Relaxed crystal structures

Ti8In8ON3 (R-3m), relaxed in r2SCAN:
{"group": "R-3m", "cell": {"a": 6.23, "c": 29.264}, "sites": [["O", "3a", 0, 0, 0], ["N", "9e", 0.5, 0, 0], ["Ti", "6c", 0, 0, 0.2955], ["Ti", "18h", 0.4973, 0.5027, 0.2951], ["In", "6c", 0, 0, 0.4515], ["In", "18h", 0.5002, 0.4998, 0.4515]]}
